Relaxed surfaces of Fe3Li3Ga2Se8 (P-4)

Miller indices refer to the conventional cell with roughly a = 5.7 Å, c = 11.2 Å. A slab's termination, or an adsorbate's site, needn't be the most stable one. Unless it was free, the lattice is the bulk crystal's, which may come from another functional.

A (102) slab (9 Fe, 6 Ga, 9 Li and 24 Se atoms, net moment 14.8 μB), relaxed in r2SCAN with the first 16 atoms held:
48
Lattice="5.7415 0 0 0 16.0322 0 0 0 24.2706" pbc="T T F"
Li 0 3.772 11.113
Se 4.249 5.853 11.143
Fe 0 7.808 11.142
Se 4.34 9.828 11.077
Se 4.407 13.805 11.134
Ga 0 15.824 11.142
Se 4.301 1.734 11.223
Fe 0 11.83 11.156
Fe 2.871 1.729 13.13
Ga 2.871 5.751 13.145
Se 1.334 11.756 13.13
Li 2.871 13.767 13.145
Se 1.441 15.855 13.086
Se 1.492 3.747 13.194
Se 1.401 7.69 13.159
Li 2.871 9.787 13.173
Se 4.372 1.882 6.845
Se 4.434 13.917 6.803
Se 4.072 9.968 7.028
Se 4.23 5.779 7.081
Li 5.498 7.923 7.351
Ga 5.382 3.814 7.647
Fe 5.398 15.884 7.616
Fe 5.28 11.93 7.677
Li 3.028 13.912 8.932
Li 2.919 1.79 8.998
Se 1.48 3.89 9.101
Fe 2.882 5.881 9.078
Ga 2.902 9.86 9.072
Se 1.484 7.879 9.196
Se 1.443 11.845 9.216
Se 1.411 15.841 9.201
Se 4.301 1.734 15.117
Se 4.345 5.725 15.09
Se 4.404 9.69 15.137
Se 4.37 13.671 15.124
Fe 0.03 3.74 15.197
Fe 0.04 7.723 15.218
Ga 0.008 11.705 15.206
Li 0.11 15.654 15.284
Ga 2.457 1.635 16.63
Fe 2.515 13.683 16.59
Li 2.613 5.62 16.932
Li 2.629 9.673 16.934
Se 1.232 7.618 17.149
Se 1.275 3.546 17.248
Se 1.292 11.76 17.208
Se 1.54 15.715 17.436

A (102) slab (9 Fe, 6 Ga, 9 Li and 24 Se atoms, net moment 14.8 μB), relaxed in r2SCAN with the first 24 atoms held:
48
Lattice="5.7415 0 0 0 16.0322 0 0 0 24.2706" pbc="T T F"
Se 4.372 1.882 5.595
Se 4.434 13.917 5.553
Se 4.23 5.779 5.831
Se 4.072 9.968 5.778
Li 5.498 7.923 6.101
Ga 5.382 3.814 6.397
Fe 5.28 11.93 6.427
Fe 5.398 15.884 6.366
Li 2.919 1.79 7.748
Li 3.028 13.912 7.682
Fe 2.882 5.881 7.828
Ga 2.902 9.86 7.822
Se 1.48 3.89 7.851
Se 1.484 7.879 7.946
Se 1.443 11.845 7.966
Se 1.411 15.841 7.951
Se 4.34 9.828 9.827
Li 0 3.772 9.863
Se 4.249 5.853 9.893
Fe 0 7.808 9.892
Fe 0 11.83 9.906
Se 4.407 13.805 9.884
Ga 0 15.824 9.892
Se 4.301 1.734 9.973
Li 2.797 13.777 11.847
Fe 2.852 1.724 11.854
Ga 2.861 5.76 11.883
Se 1.385 7.695 11.907
Li 2.866 9.778 11.909
Se 1.285 11.72 11.903
Se 1.379 15.885 11.902
Se 1.482 3.755 11.953
Se 4.324 5.732 13.835
Se 4.306 13.665 13.843
Se 4.265 1.743 13.86
Fe 0.003 3.744 13.946
Se 4.361 9.681 13.902
Fe 0.017 7.728 13.967
Ga 5.689 11.705 13.972
Li 0.037 15.651 14.082
Fe 2.466 13.685 15.33
Ga 2.42 1.642 15.372
Li 2.589 5.62 15.675
Li 2.575 9.683 15.686
Se 1.202 7.614 15.901
Se 1.24 3.55 15.998
Se 1.236 11.771 15.968
Se 1.517 15.722 16.197

A (102) slab with H added as an adsorbate (18 Fe, 12 Ga, 1 H, 18 Li and 48 Se atoms, net moment 30 μB), relaxed in r2SCAN with the first 48 atoms held:
97
Lattice="11.483 0 0 0 16.0322 0 0 0 24.2706" pbc="T T F"
Se 1.54 15.715 5.585
Se 7.282 15.715 5.585
Se 1.275 3.546 5.773
Se 7.016 3.546 5.773
Se 1.292 11.76 5.813
Se 7.034 11.76 5.813
Se 1.232 7.618 5.872
Se 6.974 7.618 5.872
Li 2.613 5.62 6.089
Li 8.354 5.62 6.089
Li 2.629 9.673 6.087
Li 8.37 9.673 6.087
Ga 2.457 1.635 6.391
Ga 8.199 1.635 6.391
Fe 2.515 13.683 6.431
Fe 8.257 13.683 6.431
Li 0.11 15.654 7.737
Li 5.851 15.654 7.737
Fe 0.03 3.74 7.824
Fe 5.772 3.74 7.824
Fe 0.04 7.723 7.803
Fe 5.782 7.723 7.803
Ga 0.008 11.705 7.815
Ga 5.75 11.705 7.815
Se 4.301 1.734 7.903
Se 10.042 1.734 7.903
Se 4.345 5.725 7.931
Se 10.087 5.725 7.931
Se 4.404 9.69 7.883
Se 10.146 9.69 7.883
Se 4.37 13.671 7.896
Se 10.112 13.671 7.896
Se 1.492 3.747 9.827
Se 7.234 3.747 9.827
Li 2.871 9.787 9.847
Li 8.612 9.787 9.847
Fe 2.871 1.729 9.89
Fe 8.612 1.729 9.89
Ga 2.871 5.751 9.876
Ga 8.612 5.751 9.876
Se 1.401 7.69 9.861
Se 7.143 7.69 9.861
Se 1.334 11.756 9.891
Se 7.076 11.756 9.891
Li 2.871 13.767 9.876
Li 8.612 13.767 9.876
Se 1.441 15.855 9.935
Se 7.182 15.855 9.935
Se 4.298 1.676 11.834
Se 10.02 1.752 11.825
Li 5.7 3.752 11.829
Fe 5.733 7.816 11.848
Fe 11.42 11.897 11.797
Li 11.474 3.786 11.899
Se 4.231 5.873 11.889
Se 9.977 5.895 11.893
Fe 11.476 7.857 11.862
Se 4.358 9.841 11.86
Se 10.062 9.868 11.937
Fe 5.793 11.815 11.855
Ga 0.026 15.874 11.882
Se 10.12 13.869 11.958
Ga 5.836 15.828 11.951
Se 4.451 13.723 12.261
Se 1.42 11.938 13.678
Se 7.268 11.959 13.746
Se 1.471 7.984 13.826
Se 7.189 7.955 13.822
Ga 2.893 9.962 13.831
Se 1.481 15.969 13.794
Se 1.403 4.044 13.916
Se 7.165 4.01 13.878
Fe 2.817 5.946 13.909
Fe 8.586 5.957 13.918
Ga 8.629 9.934 13.942
Se 7.207 15.957 13.916
Li 2.893 1.996 14.008
Li 8.719 1.96 14.061
Li 8.867 14.023 14.233
Fe 4.967 12.59 14.588
Fe 11.042 11.926 15.232
Fe 11.183 0.117 15.338
Fe 5.316 0.08 15.351
Ga 5.333 4.043 15.365
Li 1.862 13.997 15.36
Li 5.415 8.266 15.622
Li 11.2 8.028 15.684
Se 4.193 10.498 15.694
Se 9.931 5.901 15.801
Se 4.209 6.033 15.878
Ga 0.031 3.981 15.954
Se 9.777 10.064 15.996
Se 10.115 2.042 16.15
Se 4.34 2.114 16.172
Se 10.648 14.005 16.207
Se 4.327 14.162 16.193
H 0.906 4.299 17.189

A (102) slab with H added as an adsorbate (18 Fe, 12 Ga, 1 H, 18 Li and 48 Se atoms, net moment 29.3 μB), relaxed in r2SCAN with the first 48 atoms held:
97
Lattice="11.483 0 0 0 16.0322 0 0 0 24.2706" pbc="T T F"
Se 1.54 15.715 5.585
Se 7.282 15.715 5.585
Se 1.275 3.546 5.773
Se 7.016 3.546 5.773
Se 1.292 11.76 5.813
Se 7.034 11.76 5.813
Se 1.232 7.618 5.872
Se 6.974 7.618 5.872
Li 2.613 5.62 6.089
Li 8.354 5.62 6.089
Li 2.629 9.673 6.087
Li 8.37 9.673 6.087
Ga 2.457 1.635 6.391
Ga 8.199 1.635 6.391
Fe 2.515 13.683 6.431
Fe 8.257 13.683 6.431
Li 0.11 15.654 7.737
Li 5.851 15.654 7.737
Fe 0.03 3.74 7.824
Fe 5.772 3.74 7.824
Fe 0.04 7.723 7.803
Fe 5.782 7.723 7.803
Ga 0.008 11.705 7.815
Ga 5.75 11.705 7.815
Se 4.301 1.734 7.903
Se 10.042 1.734 7.903
Se 4.345 5.725 7.931
Se 10.087 5.725 7.931
Se 4.404 9.69 7.883
Se 10.146 9.69 7.883
Se 4.37 13.671 7.896
Se 10.112 13.671 7.896
Se 1.492 3.747 9.827
Se 7.234 3.747 9.827
Li 2.871 9.787 9.847
Li 8.612 9.787 9.847
Fe 2.871 1.729 9.89
Fe 8.612 1.729 9.89
Ga 2.871 5.751 9.876
Ga 8.612 5.751 9.876
Se 1.401 7.69 9.861
Se 7.143 7.69 9.861
Se 1.334 11.756 9.891
Se 7.076 11.756 9.891
Li 2.871 13.767 9.876
Li 8.612 13.767 9.876
Se 1.441 15.855 9.935
Se 7.182 15.855 9.935
Se 4.278 1.743 11.841
Se 10.055 1.717 11.83
Se 4.35 5.655 11.781
Se 10.148 9.859 11.844
Fe 0.056 11.859 11.849
Fe 5.697 11.919 11.798
Li 5.885 3.625 11.915
Li 0.049 3.776 11.905
Se 9.992 5.859 11.885
Fe 0.009 7.799 11.866
Se 4.32 9.929 11.921
Ga 0.089 15.858 11.943
Ga 5.767 15.871 11.881
Se 4.38 13.879 11.958
Fe 5.538 7.782 12.176
Se 10.176 13.758 12.248
H 4.46 7.64 13.574
Se 7.19 11.964 13.676
Se 1.517 12.063 13.742
Se 1.513 8.014 13.803
Ga 8.684 10.004 13.802
Se 7.244 15.977 13.782
Se 1.59 4.263 13.856
Fe 3.295 6.304 13.885
Se 7.323 8.011 13.859
Ga 2.874 10.032 13.904
Se 1.49 15.99 13.888
Li 2.871 2.052 14.022
Se 7.265 4.023 13.967
Fe 8.683 6.012 13.969
Li 8.74 1.943 14.068
Li 3.158 14.075 14.23
Fe 10.706 12.641 14.563
Fe 5.321 11.935 15.222
Fe 5.459 0.093 15.303
Ga 11.268 4.142 15.321
Fe 11.128 0.147 15.366
Ga 5.41 3.929 15.383
Li 5.359 8.064 15.384
Li 7.635 14.016 15.364
Li 11.204 8.298 15.599
Se 9.983 10.558 15.67
Se 10.057 6.06 15.946
Se 4.285 5.889 16.035
Se 4.019 10.1 15.972
Se 4.353 2.028 16.174
Se 10.249 2.215 16.167
Se 4.931 14.014 16.211
Se 10.119 14.219 16.174

A (102) slab (18 Fe, 12 Ga, 18 Li and 48 Se atoms, net moment 28.7 μB), relaxed in r2SCAN with the first 48 atoms held:
96
Lattice="11.483 0 0 0 16.0322 0 0 0 24.2706" pbc="T T F"
Se 1.54 15.715 5.585
Se 7.282 15.715 5.585
Se 1.275 3.546 5.773
Se 7.016 3.546 5.773
Se 1.292 11.76 5.813
Se 7.034 11.76 5.813
Se 1.232 7.618 5.872
Se 6.974 7.618 5.872
Li 2.613 5.62 6.089
Li 8.354 5.62 6.089
Li 2.629 9.673 6.087
Li 8.37 9.673 6.087
Ga 2.457 1.635 6.391
Ga 8.199 1.635 6.391
Fe 2.515 13.683 6.431
Fe 8.257 13.683 6.431
Li 0.11 15.654 7.737
Li 5.851 15.654 7.737
Fe 0.03 3.74 7.824
Fe 5.772 3.74 7.824
Fe 0.04 7.723 7.803
Fe 5.782 7.723 7.803
Ga 0.008 11.705 7.815
Ga 5.75 11.705 7.815
Se 4.301 1.734 7.903
Se 10.042 1.734 7.903
Se 4.345 5.725 7.931
Se 10.087 5.725 7.931
Se 4.404 9.69 7.883
Se 10.146 9.69 7.883
Se 4.37 13.671 7.896
Se 10.112 13.671 7.896
Se 1.492 3.747 9.827
Se 7.234 3.747 9.827
Li 2.871 9.787 9.847
Li 8.612 9.787 9.847
Fe 2.871 1.729 9.89
Fe 8.612 1.729 9.89
Ga 2.871 5.751 9.876
Ga 8.612 5.751 9.876
Se 1.401 7.69 9.861
Se 7.143 7.69 9.861
Se 1.334 11.756 9.891
Se 7.076 11.756 9.891
Li 2.871 13.767 9.876
Li 8.612 13.767 9.876
Se 1.441 15.855 9.935
Se 7.182 15.855 9.935
Se 4.297 1.675 11.84
Se 10.014 1.754 11.844
Fe 11.412 11.891 11.792
Li 5.723 3.748 11.857
Li 11.469 3.8 11.855
Se 4.23 5.861 11.888
Se 9.969 5.896 11.893
Fe 5.733 7.803 11.855
Fe 11.459 7.849 11.85
Se 4.359 9.838 11.853
Se 10.054 9.87 11.936
Fe 5.79 11.812 11.853
Ga 5.822 15.816 11.943
Ga 0.014 15.869 11.873
Se 10.111 13.866 11.95
Se 4.435 13.713 12.252
Se 1.411 11.931 13.676
Se 7.178 7.948 13.828
Se 1.465 7.976 13.801
Ga 2.881 9.952 13.813
Se 7.256 11.957 13.75
Se 1.477 15.925 13.782
Se 1.455 3.993 13.905
Se 7.18 3.996 13.904
Fe 2.858 5.981 13.937
Fe 8.6 5.968 13.947
Ga 8.601 9.914 13.937
Se 7.18 15.899 13.922
Li 2.915 1.911 14.036
Li 8.626 1.895 14.048
Li 8.87 13.997 14.222
Fe 4.955 12.568 14.583
Fe 11.039 11.893 15.234
Fe 11.185 0.059 15.315
Fe 5.303 0.058 15.372
Ga 11.108 3.929 15.369
Ga 5.356 4.013 15.374
Li 1.864 13.968 15.372
Li 11.218 8.007 15.642
Li 5.391 8.231 15.602
Se 4.178 10.48 15.683
Se 9.948 5.882 15.948
Se 4.217 5.992 15.93
Se 9.775 10.026 15.985
Se 10.101 2 16.186
Se 4.341 2.089 16.198
Se 10.642 13.975 16.212
Se 4.325 14.128 16.204

A (102) slab with CO added as an adsorbate (1 C, 18 Fe, 12 Ga, 18 Li, 1 O and 48 Se atoms, net moment 25.7 μB), relaxed in r2SCAN with the first 48 atoms held:
98
Lattice="11.483 0 0 0 16.0322 0 0 0 24.2706" pbc="T T F"
Se 1.54 15.715 5.585
Se 7.282 15.715 5.585
Se 1.275 3.546 5.773
Se 7.016 3.546 5.773
Se 1.292 11.76 5.813
Se 7.034 11.76 5.813
Se 1.232 7.618 5.872
Se 6.974 7.618 5.872
Li 2.613 5.62 6.089
Li 8.354 5.62 6.089
Li 2.629 9.673 6.087
Li 8.37 9.673 6.087
Ga 2.457 1.635 6.391
Ga 8.199 1.635 6.391
Fe 2.515 13.683 6.431
Fe 8.257 13.683 6.431
Li 0.11 15.654 7.737
Li 5.851 15.654 7.737
Fe 0.03 3.74 7.824
Fe 5.772 3.74 7.824
Fe 0.04 7.723 7.803
Fe 5.782 7.723 7.803
Ga 0.008 11.705 7.815
Ga 5.75 11.705 7.815
Se 4.301 1.734 7.903
Se 10.042 1.734 7.903
Se 4.345 5.725 7.931
Se 10.087 5.725 7.931
Se 4.404 9.69 7.883
Se 10.146 9.69 7.883
Se 4.37 13.671 7.896
Se 10.112 13.671 7.896
Se 1.492 3.747 9.827
Se 7.234 3.747 9.827
Li 2.871 9.787 9.847
Li 8.612 9.787 9.847
Fe 2.871 1.729 9.89
Fe 8.612 1.729 9.89
Ga 2.871 5.751 9.876
Ga 8.612 5.751 9.876
Se 1.401 7.69 9.861
Se 7.143 7.69 9.861
Se 1.334 11.756 9.891
Se 7.076 11.756 9.891
Li 2.871 13.767 9.876
Li 8.612 13.767 9.876
Se 1.441 15.855 9.935
Se 7.182 15.855 9.935
Se 10.042 1.673 11.849
Se 4.281 1.763 11.842
Fe 5.709 7.854 11.848
Se 10.108 9.839 11.849
Fe 5.664 11.897 11.786
Li 11.478 3.745 11.876
Li 5.735 3.81 11.86
Se 4.221 5.9 11.898
Se 9.978 5.858 11.886
Fe 11.478 7.8 11.856
Se 4.302 9.881 11.946
Fe 0.068 11.803 11.853
Ga 0.081 15.828 11.935
Ga 5.756 15.876 11.868
Se 4.366 13.871 11.95
Se 10.172 13.699 12.219
Se 7.159 11.943 13.663
Se 1.425 7.957 13.845
Se 7.203 7.97 13.801
Ga 8.6 9.941 13.78
Se 1.496 11.982 13.784
Se 7.225 15.924 13.779
Se 1.441 4 13.942
Se 7.21 3.996 13.904
Fe 8.614 5.984 13.936
Ga 2.852 9.914 13.949
Se 1.466 15.909 13.903
Li 2.916 1.912 14.045
Li 8.652 1.915 14.001
Fe 2.861 5.979 13.96
Li 3.162 14.018 14.223
Fe 10.659 12.566 14.487
Fe 5.301 11.905 15.226
Fe 5.456 0.07 15.316
Ga 5.377 3.943 15.36
Ga 11.106 4.038 15.413
Li 7.62 13.976 15.356
Fe 11.319 0.181 15.559
Li 5.475 8.019 15.64
Li 11.107 8.249 15.6
Se 9.89 10.539 15.655
Se 4.22 5.891 15.955
Se 9.94 6 15.958
Se 4.036 10.043 15.99
Se 10.199 14.192 16.055
Se 4.379 2.015 16.185
Se 10.061 2.086 16.176
Se 4.924 13.983 16.216
C 0.947 0.26 16.852
O 1.666 0.275 17.749

A (102) slab (18 Fe, 12 Ga, 18 Li and 48 Se atoms, net moment 27.8 μB), relaxed in r2SCAN with the first 48 atoms held:
96
Lattice="11.483 0 0 0 16.0322 0 0 0 24.2706" pbc="T T F"
Se 1.54 15.715 5.585
Se 7.282 15.715 5.585
Se 1.275 3.546 5.773
Se 7.016 3.546 5.773
Se 1.292 11.76 5.813
Se 7.034 11.76 5.813
Se 1.232 7.618 5.872
Se 6.974 7.618 5.872
Li 2.613 5.62 6.089
Li 8.354 5.62 6.089
Li 2.629 9.673 6.087
Li 8.37 9.673 6.087
Ga 2.457 1.635 6.391
Ga 8.199 1.635 6.391
Fe 2.515 13.683 6.431
Fe 8.257 13.683 6.431
Li 0.11 15.654 7.737
Li 5.851 15.654 7.737
Fe 0.03 3.74 7.824
Fe 5.772 3.74 7.824
Fe 0.04 7.723 7.803
Fe 5.782 7.723 7.803
Ga 0.008 11.705 7.815
Ga 5.75 11.705 7.815
Se 4.301 1.734 7.903
Se 10.042 1.734 7.903
Se 4.345 5.725 7.931
Se 10.087 5.725 7.931
Se 4.404 9.69 7.883
Se 10.146 9.69 7.883
Se 4.37 13.671 7.896
Se 10.112 13.671 7.896
Se 1.492 3.747 9.827
Se 7.234 3.747 9.827
Li 2.871 9.787 9.847
Li 8.612 9.787 9.847
Fe 2.871 1.729 9.89
Fe 8.612 1.729 9.89
Ga 2.871 5.751 9.876
Ga 8.612 5.751 9.876
Se 1.401 7.69 9.861
Se 7.143 7.69 9.861
Se 1.334 11.756 9.891
Se 7.076 11.756 9.891
Li 2.871 13.767 9.876
Li 8.612 13.767 9.876
Se 1.441 15.855 9.935
Se 7.182 15.855 9.935
Se 10.034 1.677 11.847
Se 4.283 1.759 11.842
Fe 5.709 7.853 11.847
Se 10.11 9.838 11.843
Fe 5.668 11.896 11.787
Li 11.465 3.749 11.856
Li 5.736 3.805 11.861
Se 4.226 5.897 11.894
Se 9.972 5.859 11.887
Fe 11.477 7.798 11.854
Se 4.304 9.881 11.945
Fe 0.072 11.804 11.857
Ga 0.089 15.84 11.945
Ga 5.76 15.873 11.873
Se 4.37 13.868 11.956
Se 10.181 13.701 12.242
Se 7.164 11.932 13.665
Se 1.433 7.952 13.837
Se 7.199 7.959 13.801
Ga 8.601 9.926 13.768
Se 1.505 11.974 13.787
Se 7.232 15.917 13.783
Se 1.438 4.002 13.905
Se 7.203 3.982 13.909
Fe 8.607 5.97 13.939
Se 1.473 15.919 13.906
Li 2.911 1.921 14.045
Li 8.668 1.905 14.047
Fe 2.863 5.972 13.952
Ga 2.859 9.909 13.951
Li 3.152 14.014 14.233
Fe 10.67 12.543 14.501
Fe 5.303 11.892 15.224
Fe 5.459 0.058 15.317
Fe 11.1 0.095 15.36
Ga 5.37 3.93 15.367
Ga 11.104 4.022 15.38
Li 7.624 13.962 15.364
Li 5.474 7.999 15.643
Li 11.123 8.22 15.592
Se 9.905 10.502 15.64
Se 9.953 5.989 15.947
Se 4.209 5.877 15.956
Se 4.042 10.03 15.993
Se 10.176 14.106 16.139
Se 4.37 1.997 16.185
Se 10.099 2.089 16.208
Se 4.931 13.968 16.219
